Relaxed point defects in Sr3AlSb3 (Cmce)

Each is one defect in a periodic cell, named by the atoms that it adds and removes. Nearby atoms may have rearranged, and its site needn't be the most stable one. Unless it was free, the lattice is the bulk crystal's, which may come from another functional.

Sr in place of one Sb atom (Al8Sb23Sr25, charge +5), loosely relaxed in r2SCAN+rVV10:
56
Lattice="10.2093 -3.4529 0 0 -13.8114 0 0 -6.9057 -13.5254" pbc="T T T"
Al 8.439 -13.85 -13.45
Al 1.694 -10.407 -13.433
Sb 3.288 -18.794 -12.218
Sb 0.009 -15.857 -12.069
Sb 10.2 -12.367 -12.025
Sr 3.628 -8.313 -11.857
Sb 6.934 -22.158 -11.808
Sr 6.608 -18.647 -11.803
Sb 6.888 -15.298 -11.829
Sr 10.178 -22.9 -11.694
Sr 3.549 -15.236 -11.748
Sb 3.224 -11.823 -11.718
Sr 6.625 -11.718 -11.686
Sr 10.154 -16.041 -11.558
Sr 3.207 -18.794 -9.183
Sr 10.097 -19.39 -8.774
Sr 10.159 -12.648 -8.787
Sr 6.617 -15.158 -8.558
Sr 3.644 -11.728 -8.483
Sr 6.625 -8.313 -8.488
Sb 3.322 -8.291 -8.396
Sb 6.756 -18.809 -8.33
Sb 6.973 -11.844 -8.33
Sb 10.162 -8.844 -8.256
Sb 10.088 -15.895 -8.227
Sb 3.253 -15.516 -8.238
Al 1.588 -7.001 -7
Al 1.691 -13.809 -6.844
Al 8.336 -17.329 -6.729
Al 8.479 -10.371 -6.719
Sr 4.549 -17.959 -6.263
Sb 0.05 -15.291 -5.294
Sb 0.104 -8.298 -5.265
Sb 3.162 -12.162 -5.22
Sb 6.937 -8.95 -5.052
Sb 6.765 -15.949 -5.043
Sr 6.567 -12.416 -4.967
Sr 3.564 -8.994 -5.003
Sr 10.091 -15.117 -4.793
Sr 3.478 -15.209 -4.675
Sr 0.003 -4.84 -4.734
Sr 7.256 -5.757 -4.626
Sr 3.566 -12.393 -1.861
Sr 10.149 -11.626 -1.938
Sr 0.011 -1.286 -1.866
Sr 6.618 -15.927 -1.672
Sb 6.902 -12.392 -1.676
Sr 6.583 -9.047 -1.66
Sb 3.259 -8.84 -1.718
Sb 3.269 -2.161 -1.637
Sb 10.141 -15.257 -1.524
Sb 6.92 -5.428 -1.49
Sb 10.204 -8.35 -1.443
Sr 3.661 -5.587 -1.413
Al 1.695 -10.327 -0.135
Al 8.427 -13.815 -0.004

Sr in place of one Sb atom (Al8Sb23Sr25, charge -1), loosely relaxed in r2SCAN+rVV10:
56
Lattice="10.2093 -3.4529 0 0 -13.8114 0 0 -6.9057 -13.5254" pbc="T T T"
Al 1.747 -10.41 -13.478
Al 8.461 -13.87 -13.431
Sb 3.27 -18.833 -12.149
Sb 0.004 -15.867 -12.037
Sb 0.014 -8.95 -11.99
Sb 3.293 -11.94 -11.883
Sb 6.908 -8.392 -11.858
Sb 6.906 -15.373 -11.827
Sr 6.602 -18.705 -11.715
Sr 3.572 -15.272 -11.741
Sr 6.631 -11.759 -11.692
Sr 3.589 -8.362 -11.747
Sr 10.158 -22.916 -11.634
Sr 0 -12.564 -11.544
Sr 3.189 -18.791 -9.064
Sr 0.024 -9.065 -8.666
Sr 10.078 -19.425 -8.622
Sr 3.577 -11.719 -8.557
Sr 6.594 -15.193 -8.509
Sb 3.277 -8.396 -8.47
Sr 6.585 -8.32 -8.487
Sb 6.898 -11.882 -8.362
Sb 3.279 -15.494 -8.277
Sb 10.095 -8.9 -8.325
Sb 6.66 -18.807 -8.248
Sb 10.126 -15.825 -8.244
Al 1.714 -13.811 -6.832
Al 8.459 -10.39 -6.754
Al 1.885 -6.744 -6.798
Al 8.364 -17.326 -6.711
Sr 4.285 -18.151 -6.018
Sb 0.075 -8.38 -5.331
Sb 0.145 -15.446 -5.232
Sb 3.235 -12.126 -5.197
Sb 6.706 -15.894 -5.061
Sb 6.947 -8.937 -5.069
Sr 6.601 -12.436 -4.978
Sr 3.561 -8.886 -5.046
Sr 10.11 -15.175 -4.884
Sr 0.168 -4.884 -4.833
Sr 7.234 -5.707 -4.716
Sr 3.392 -15.246 -4.622
Sr 10.177 -11.654 -2.019
Sr 3.599 -12.366 -1.855
Sr 0.013 -1.359 -1.887
Sr 6.589 -15.938 -1.717
Sr 6.612 -8.992 -1.723
Sb 3.259 -8.866 -1.673
Sr 3.627 -5.52 -1.737
Sb 6.911 -12.33 -1.628
Sb 10.137 -15.276 -1.539
Sb 6.922 -5.475 -1.494
Sb 0.004 -4.921 -1.481
Sb 3.298 -1.931 -1.489
Al 1.702 -10.366 -0.109
Al 8.42 -13.823 -0.011

Sr in place of one Sb atom (Al8Sb23Sr25, charge +2, atomic moments summing to 0.2 μB), loosely relaxed in r2SCAN+rVV10:
56
Lattice="10.2093 -3.4529 0 0 -13.8114 0 0 -6.9057 -13.5254" pbc="T T T"
Al 1.704 -10.412 -13.468
Al 8.439 -13.862 -13.448
Sb 3.245 -18.797 -12.163
Sb 10.179 -19.302 -12.067
Sb 10.194 -12.415 -11.991
Sb 6.894 -22.183 -11.855
Sr 6.576 -18.683 -11.766
Sr 3.539 -15.251 -11.759
Sb 6.881 -15.341 -11.837
Sb 3.242 -11.9 -11.842
Sr 3.583 -8.339 -11.78
Sr 6.611 -11.745 -11.698
Sr 10.135 -22.914 -11.641
Sr 10.166 -16.022 -11.55
Sr 3.191 -18.83 -9.095
Sr 10.091 -19.451 -8.728
Sr 0.063 -9.05 -8.686
Sr 6.586 -15.168 -8.536
Sr 3.629 -11.667 -8.539
Sb 3.303 -8.352 -8.457
Sr 6.616 -8.343 -8.504
Sb 6.95 -11.878 -8.361
Sb 6.741 -18.811 -8.271
Sb 10.133 -8.901 -8.307
Sb 10.092 -15.868 -8.23
Sb 3.241 -15.524 -8.232
Al 1.712 -13.791 -6.856
Al 8.507 -10.394 -6.76
Al 1.914 -6.717 -6.768
Al 8.337 -17.309 -6.721
Sr 4.408 -18.162 -6.069
Sb 0.048 -15.262 -5.272
Sb 0.119 -8.323 -5.324
Sb 3.198 -12.151 -5.218
Sb 6.766 -15.909 -5.058
Sb 6.998 -8.983 -5.052
Sr 6.619 -12.413 -4.995
Sr 3.599 -8.883 -5.035
Sr 10.12 -15.082 -4.824
Sr 0.165 -4.856 -4.823
Sr 3.457 -15.251 -4.666
Sr 7.216 -5.8 -4.644
Sr 10.14 -11.634 -2.008
Sr 3.557 -12.376 -1.837
Sr 10.203 -4.746 -1.846
Sr 6.577 -15.936 -1.687
Sb 6.881 -12.372 -1.666
Sr 6.57 -9.028 -1.692
Sb 3.232 -8.849 -1.7
Sr 3.635 -5.527 -1.685
Sb 3.249 -2.008 -1.561
Sb 10.125 -15.262 -1.526
Sb 10.188 -8.345 -1.484
Sb 6.918 -5.451 -1.49
Al 1.669 -10.336 -0.113
Al 8.402 -13.821 -0.015

Sr in place of one Sb atom (Al8Sb23Sr25, charge +4, atomic moments summing to 0.3 μB), relaxed in r2SCAN+rVV10:
56
Lattice="10.2093 -3.4529 0 0 -13.8114 0 0 -6.9057 -13.5254" pbc="T T T"
Al 8.427 -13.859 -13.464
Al 1.685 -10.409 -13.442
Sb 3.263 -18.793 -12.207
Sb 10.193 -19.306 -12.066
Sb 10.177 -12.387 -12.018
Sb 6.91 -22.172 -11.825
Sr 6.589 -18.662 -11.793
Sb 6.875 -15.315 -11.843
Sb 3.218 -11.846 -11.752
Sr 3.61 -8.32 -11.837
Sr 10.15 -22.907 -11.669
Sr 3.536 -15.24 -11.745
Sr 6.613 -11.732 -11.695
Sr 10.147 -16.031 -11.552
Sr 3.207 -18.811 -9.167
Sr 10.105 -19.416 -8.753
Sr 0.013 -9.118 -8.737
Sr 6.616 -15.159 -8.558
Sr 3.651 -11.685 -8.501
Sr 6.631 -8.329 -8.497
Sb 3.319 -8.299 -8.408
Sb 6.759 -18.814 -8.3
Sb 6.973 -11.857 -8.348
Sb 10.179 -8.877 -8.255
Sb 10.097 -15.874 -8.231
Sb 3.26 -15.523 -8.231
Al 1.707 -13.794 -6.858
Al 1.747 -6.869 -6.856
Al 8.349 -17.315 -6.73
Al 8.494 -10.384 -6.735
Sr 4.502 -18.012 -6.219
Sb 0.065 -15.27 -5.286
Sb 0.108 -8.313 -5.288
Sb 3.181 -12.154 -5.224
Sb 6.767 -15.945 -5.046
Sr 6.591 -12.415 -4.978
Sr 3.58 -8.966 -5.009
Sb 6.966 -8.966 -5.045
Sr 10.111 -15.105 -4.805
Sr 0.06 -4.844 -4.758
Sr 3.481 -15.203 -4.679
Sr 7.28 -5.786 -4.659
Sr 10.128 -11.631 -1.964
Sr 3.551 -12.387 -1.857
Sr 0.001 -1.292 -1.864
Sr 6.594 -15.931 -1.672
Sb 6.881 -12.394 -1.672
Sr 6.568 -9.052 -1.672
Sb 3.238 -8.84 -1.707
Sb 3.251 -2.136 -1.634
Sb 10.126 -15.261 -1.525
Sb 10.194 -8.354 -1.458
Sr 3.637 -5.578 -1.463
Sb 6.906 -5.44 -1.517
Al 1.669 -10.327 -0.126
Al 8.408 -13.821 -0.006

Al in place of one Sr atom (Al9Sb24Sr23, charge +1), relaxed in r2SCAN+rVV10:
56
Lattice="10.2093 -3.4529 0 0 -13.8114 0 0 -6.9057 -13.5254" pbc="T T T"
Sb 10.192 -19.21 -12.085
Sb 0.092 -9.026 -12.115
Sb 6.628 -15.103 -12.041
Sb 3.358 -12.026 -12.048
Sb 6.932 -22.135 -11.942
Sb 3.266 -18.724 -11.877
Sr 3.547 -8.272 -11.869
Sr 6.589 -18.615 -11.837
Sr 6.735 -11.603 -11.68
Sr 0.019 -19.444 -11.604
Sr 10.161 -15.909 -11.647
Sr 3.33 -15.357 -11.431
Sr 10.19 -12.505 -8.762
Sr 10.176 -19.412 -8.717
Sr 6.596 -8.23 -8.573
Sb 6.914 -18.666 -8.498
Sr 3.577 -18.64 -8.509
Sr 6.572 -15.154 -8.511
Sr 3.565 -11.739 -8.527
Sb 3.25 -8.39 -8.513
Sb 6.897 -11.813 -8.426
Sb 10.192 -15.813 -8.277
Sb 3.251 -15.28 -8.257
Sb 10.162 -8.897 -8.3
Al 8.417 -17.255 -6.783
Al 8.437 -10.34 -6.806
Al 1.735 -6.892 -6.842
Al 1.706 -13.783 -6.696
Sb 10.189 -11.807 -5.354
Sb 10.133 -18.703 -5.277
Sb 6.907 -8.866 -5.2
Sb 6.91 -15.812 -5.109
Sb 3.249 -12.289 -5.102
Sb 3.214 -5.479 -5.147
Sr 3.548 -15.967 -4.959
Sr 6.598 -12.444 -5.05
Sr 3.573 -8.914 -5.049
Sr 6.497 -5.517 -5.042
Sr 0.007 -4.744 -4.86
Sr 10.163 -15.067 -4.827
Sr 0.08 -8.106 -2.031
Sr 10.203 -4.712 -1.956
Sr 6.757 -9.062 -1.935
Sr 6.509 -15.836 -1.78
Sr 3.62 -12.382 -1.768
Sb 3.231 -15.65 -1.679
Sb 6.974 -12.334 -1.698
Sb 3.374 -8.687 -1.598
Sb 6.714 -5.447 -1.612
Sb 0.087 -11.721 -1.51
Sb 10.107 -8.303 -1.536
Al 4.777 -6.721 -0.264
Al 1.916 -3.631 -0.276
Al 8.492 -13.786 -0.059
Al 8.414 -6.852 -0.055
Al 1.803 -10.284 -0.004

Al in place of one Sr atom (Al9Sb24Sr23, charge +2, atomic moments summing to 0.4 μB), relaxed in r2SCAN+rVV10:
56
Lattice="10.2093 -3.4529 0 0 -13.8114 0 0 -6.9057 -13.5254" pbc="T T T"
Sb 10.191 -19.211 -12.076
Sb 0.102 -9.029 -12.116
Sb 6.626 -15.095 -12.047
Sb 3.358 -12.02 -12.041
Sb 6.935 -22.128 -11.931
Sb 3.267 -18.716 -11.908
Sr 3.557 -8.278 -11.885
Sr 6.59 -18.609 -11.839
Sr 10.162 -15.913 -11.652
Sr 6.741 -11.597 -11.678
Sr 0.018 -19.45 -11.615
Sr 3.325 -15.35 -11.435
Sr 10.187 -12.515 -8.773
Sr 10.157 -19.406 -8.718
Sr 3.541 -18.656 -8.585
Sr 6.604 -8.235 -8.577
Sb 6.874 -18.667 -8.455
Sr 6.566 -15.151 -8.52
Sr 3.566 -11.747 -8.53
Sb 3.263 -8.383 -8.517
Sb 6.901 -11.82 -8.416
Sb 10.18 -15.818 -8.28
Sb 10.18 -8.895 -8.292
Sb 3.239 -15.313 -8.242
Al 1.742 -6.911 -6.862
Al 8.405 -17.243 -6.775
Al 8.436 -10.345 -6.807
Al 1.697 -13.782 -6.712
Sb 10.13 -18.691 -5.273
Sb 0.01 -8.332 -5.341
Sb 6.906 -8.87 -5.204
Sb 6.895 -15.8 -5.108
Sb 3.242 -12.303 -5.107
Sr 3.585 -8.976 -5.065
Sb 3.23 -5.496 -5.127
Sr 6.58 -12.436 -5.042
Sr 6.577 -5.528 -5.005
Sr 3.541 -15.895 -4.933
Sr 10.169 -8.168 -4.871
Sr 10.159 -15.076 -4.819
Sr 0.067 -8.105 -2.01
Sr 6.767 -9.063 -1.932
Sr 10.207 -4.711 -1.949
Sr 6.522 -15.837 -1.769
Sr 3.621 -12.393 -1.77
Sb 3.24 -15.664 -1.68
Sb 6.976 -12.335 -1.699
Sb 3.384 -8.667 -1.611
Sb 6.72 -5.447 -1.606
Sb 0.082 -11.718 -1.51
Sb 10.112 -8.303 -1.547
Al 4.786 -6.712 -0.255
Al 1.913 -3.635 -0.277
Al 8.422 -6.853 -0.052
Al 8.492 -13.784 -0.05
Al 1.787 -10.27 -0.016

One interstitial Al atom (Al17Sb48Sr48, charge +3), relaxed in r2SCAN+rVV10:
113
Lattice="0 -13.8114 0 0 -6.9057 13.5254 -20.4186 0 0" pbc="T T T"
Al -11.999 -13.811 0.004
Al -8.463 -13.811 0.005
Al -1.761 -10.347 0.006
Al -11.933 -6.907 0.004
Al -8.452 -6.904 0.005
Al -1.754 -3.457 0.006
Al -18.631 -3.398 0.021
Al -15.415 -0.002 0.001
Sb -10.219 -5.414 1.449
Sb -10.268 -12.366 1.461
Sb -17.016 -12.063 1.523
Sb -20.33 -8.979 1.487
Sb -0.008 -1.998 1.49
Sb -17.133 -4.937 1.629
Sb -3.252 -4.946 1.641
Sb -13.717 -1.386 1.598
Sb -3.263 -11.833 1.651
Sb -6.944 -8.371 1.66
Sr -16.821 -8.272 1.74
Sb -13.486 -8.341 1.659
Sr -13.803 -4.856 1.74
Sb -6.976 -1.472 1.66
Sr -6.596 -11.721 1.754
Sr -3.624 -8.283 1.767
Sr -6.617 -4.82 1.754
Sr -3.624 -1.37 1.754
Sr -13.64 -11.585 1.929
Sr -0.037 -12.528 1.982
Sr -10.182 -9.04 2.008
Sr -20.411 -5.633 1.978
Sr -10.21 -2.14 1.997
Sr -17.131 -1.597 2.157
Sr -10.201 -12.506 4.816
Sr -0.035 -9.078 4.8
Sr -10.218 -5.602 4.78
Sr -0.041 -15.965 4.853
Sr -6.633 -15.156 5.018
Sr -16.833 -11.751 5.034
Sr -3.612 -11.708 5.009
Sr -6.632 -8.25 5.016
Sr -13.791 -8.238 5.01
Sr -16.831 -4.834 4.968
Sr -3.607 -4.8 5.009
Sb -3.294 -15.257 5.103
Sr -13.819 -15.163 5.09
Sb -6.945 -11.805 5.095
Sb -17.143 -8.399 5.06
Sb -3.29 -8.36 5.109
Sb -13.492 -4.866 5.064
Sb -6.955 -4.896 5.103
Sb -13.502 -11.831 5.159
Sb -10.238 -15.78 5.316
Sb -17.144 -15.285 5.294
Sb -20.404 -12.352 5.313
Sb -10.217 -8.885 5.314
Sb -0.03 -5.438 5.282
Al -18.698 -6.931 6.682
Al -11.97 -17.263 6.768
Al -8.466 -17.264 6.77
Al -1.786 -13.806 6.771
Al -11.958 -10.357 6.767
Al -8.447 -10.358 6.768
Al -1.784 -6.905 6.764
Al -18.701 -13.784 6.851
Sb -10.219 -11.83 8.22
Sb -20.405 -8.362 8.219
Sb -17.135 -5.433 8.238
Sb -10.243 -4.936 8.222
Sb -0.034 -15.274 8.253
Sb -6.951 -15.819 8.433
Sb -3.289 -12.351 8.429
Sb -13.497 -8.884 8.376
Sb -6.94 -8.912 8.44
Sr -13.813 -5.552 8.448
Sb -3.29 -5.454 8.435
Sr -3.604 -15.911 8.531
Sb -13.49 -15.849 8.473
Sr -13.789 -12.479 8.526
Sr -6.631 -12.464 8.52
Sb -17.141 -12.317 8.467
Sr -16.826 -8.967 8.49
Sr -3.607 -9.002 8.529
Sr -6.629 -5.559 8.517
Sr -16.83 -15.882 8.56
Sr -0.033 -11.635 8.732
Sr -10.197 -8.21 8.72
Sr -0.035 -4.748 8.679
Sr -10.217 -15.114 8.758
Sr -17.134 -19.12 11.378
Sr -10.209 -18.576 11.539
Sr -10.182 -11.678 11.527
Sr -0.001 -15.079 11.556
Sr -13.636 -9.139 11.607
Sr -0.034 -8.183 11.55
Sr -3.624 -19.343 11.784
Sr -13.805 -15.86 11.792
Sr -6.619 -15.896 11.781
Sr -16.817 -12.448 11.791
Sr -3.622 -12.427 11.771
Sr -6.595 -8.993 11.782
Sb -13.716 -19.328 11.936
Sb -6.975 -19.244 11.874
Sb -17.141 -15.779 11.899
Sb -3.257 -15.764 11.898
Sb -13.483 -12.38 11.875
Sb -6.943 -12.342 11.876
Sb -3.261 -8.879 11.889
Sb -0.017 -18.71 12.041
Sb -20.329 -11.733 12.046
Sb -17.011 -8.656 12.002
Sb -10.218 -15.304 12.088
Sb -10.267 -8.352 12.076
Al -18.638 -17.316 13.509

One Al vacancy (Al15Sb48Sr48, charge -3), relaxed in r2SCAN+rVV10:
111
Lattice="0 -13.8114 0 0 -6.9057 13.5254 -20.4186 0 0" pbc="T T T"
Al -18.65 -3.459 -0.001
Al -1.778 -3.444 0
Sb -10.215 -5.398 1.443
Sb -10.084 -12.293 1.517
Sr -13.524 -12.043 1.524
Sb -0.024 -8.911 1.454
Sb -0.012 -2 1.46
Sb -17.111 -11.829 1.629
Sb -13.469 -8.438 1.633
Sb -3.303 -4.925 1.648
Sb -6.951 -1.477 1.65
Sb -3.292 -11.838 1.656
Sr -16.772 -8.32 1.738
Sb -6.924 -8.339 1.653
Sr -3.615 -8.276 1.738
Sb -17.194 -4.986 1.657
Sr -6.686 -4.788 1.747
Sr -3.647 -1.369 1.737
Sr -6.705 -11.719 1.772
Sr -13.821 -4.809 1.772
Sr -10.415 -1.955 1.82
Sb -13.631 -1.569 1.791
Sr -16.818 -1.39 1.768
Sr -20.404 -12.515 1.973
Sr -10.204 -9.096 1.978
Sr -0.024 -5.62 1.969
Sr -10.183 -12.501 4.747
Sr -0.011 -15.956 4.785
Sr -20.416 -9.053 4.774
Sr -10.216 -5.564 4.758
Sr -13.807 -15.176 4.997
Sr -6.663 -15.171 4.969
Sr -16.771 -11.735 4.967
Sr -3.592 -11.716 5.001
Sr -13.77 -8.292 4.981
Sr -6.637 -8.257 4.99
Sr -16.813 -4.815 4.992
Sr -3.606 -4.81 4.996
Sb -17.171 -15.274 5.126
Sb -3.291 -15.268 5.102
Sb -13.457 -11.805 5.073
Sb -6.889 -11.822 5.142
Sb -17.141 -8.378 5.105
Sb -3.278 -8.365 5.091
Sb -13.489 -4.96 5.147
Sb -6.922 -4.915 5.118
Sb -10.206 -15.82 5.264
Sb -0.008 -12.335 5.315
Sb -10.185 -8.854 5.327
Sb -0.015 -5.432 5.302
Al -8.463 -17.261 6.761
Al -18.66 -13.807 6.772
Al -1.772 -13.813 6.765
Al -11.957 -10.356 6.762
Al -8.439 -10.356 6.76
Al -18.66 -6.915 6.751
Al -1.773 -6.905 6.756
Al -11.967 -3.451 6.762
Sb -0.018 -15.288 8.221
Sb -10.185 -11.858 8.195
Sb -0.011 -8.386 8.207
Sb -10.205 -4.893 8.26
Sb -13.489 -15.756 8.379
Sb -6.92 -15.795 8.402
Sb -3.274 -12.352 8.432
Sb -17.138 -12.344 8.418
Sb -6.886 -8.889 8.375
Sb -17.17 -5.449 8.397
Sb -3.29 -5.449 8.42
Sr -16.812 -15.908 8.53
Sr -3.605 -15.907 8.526
Sr -6.635 -12.453 8.53
Sr -13.768 -12.424 8.542
Sr -3.59 -9.002 8.523
Sb -13.454 -8.91 8.452
Sr -13.806 -5.541 8.528
Sr -16.768 -8.988 8.554
Sr -6.662 -5.539 8.55
Sr -20.412 -11.668 8.748
Sr -0.009 -4.765 8.738
Sr -10.214 -15.147 8.764
Sr -10.18 -8.211 8.775
Sr -10.203 -11.615 11.544
Sr -20.398 -8.208 11.549
Sr -0.025 -15.102 11.554
Sb -13.632 -19.148 11.733
Sr -10.417 -18.757 11.703
Sr -6.705 -8.988 11.748
Sr -16.819 -19.334 11.756
Sr -3.649 -19.348 11.784
Sr -13.824 -15.908 11.752
Sr -6.688 -15.919 11.773
Sr -16.77 -12.407 11.785
Sr -3.615 -12.44 11.784
Sb -6.954 -19.231 11.871
Sb -3.304 -15.792 11.874
Sb -17.196 -15.739 11.866
Sb -6.923 -12.367 11.868
Sb -13.467 -12.278 11.89
Sb -17.105 -8.896 11.894
Sb -3.289 -8.88 11.867
Sr -13.522 -8.674 12
Sb -10.083 -8.42 12.006
Sb -0.015 -18.724 12.063
Sb -10.213 -15.315 12.08
Sb -0.021 -11.81 12.067
Al -8.495 -20.714 13.524
Al -18.655 -17.265 13.523
Al -1.781 -17.277 13.521
Al -11.974 -13.811 13.523
Al -8.488 -13.807 13.524
